Relaxed point defects in Dy6Ni16Al7 (Fm-3m)

Each is one defect in a periodic cell, named by the atoms that it adds and removes. Nearby atoms may have rearranged, and its site needn't be the most stable one. Unless it was free, the lattice is the bulk crystal's, which may come from another functional.

One interstitial H atom (Al7Dy6HNi16), relaxed in r2SCAN with the lattice free:
30
Lattice="5.9562 0 -5.9562 -5.9562 -5.9562 0 0 5.9562 -5.9562" pbc="T T T"
Al 2.953 2.951 -11.893
H 5.931 5.929 -11.893
Ni 2.05 2.048 -9.818
Ni 3.856 3.854 -9.818
Dy -0.025 -0.027 -9.356
Al 2.953 -0.027 -8.915
Al -0.025 2.951 -8.915
Al 5.931 2.951 -8.915
Al 2.953 5.929 -8.915
Ni 3.856 2.048 -8.012
Ni 2.05 3.854 -8.012
Ni -1.502 -1.505 -7.414
Ni 1.453 -1.505 -7.414
Ni -1.502 1.451 -7.414
Ni 1.453 1.451 -7.414
Dy -0.025 -3.446 -5.937
Dy -3.444 -0.027 -5.937
Al -0.025 -0.027 -5.937
Dy 3.394 -0.027 -5.937
Al 2.953 2.951 -5.937
Dy -0.025 3.392 -5.937
Ni -1.502 -1.505 -4.459
Ni 1.453 -1.505 -4.459
Ni -1.502 1.451 -4.459
Ni 1.453 1.451 -4.459
Ni -2.1 -3.908 -3.861
Ni -3.906 -2.102 -3.861
Dy -0.025 -0.027 -2.517
Ni -3.906 -3.908 -2.055
Ni -2.1 -2.102 -2.055
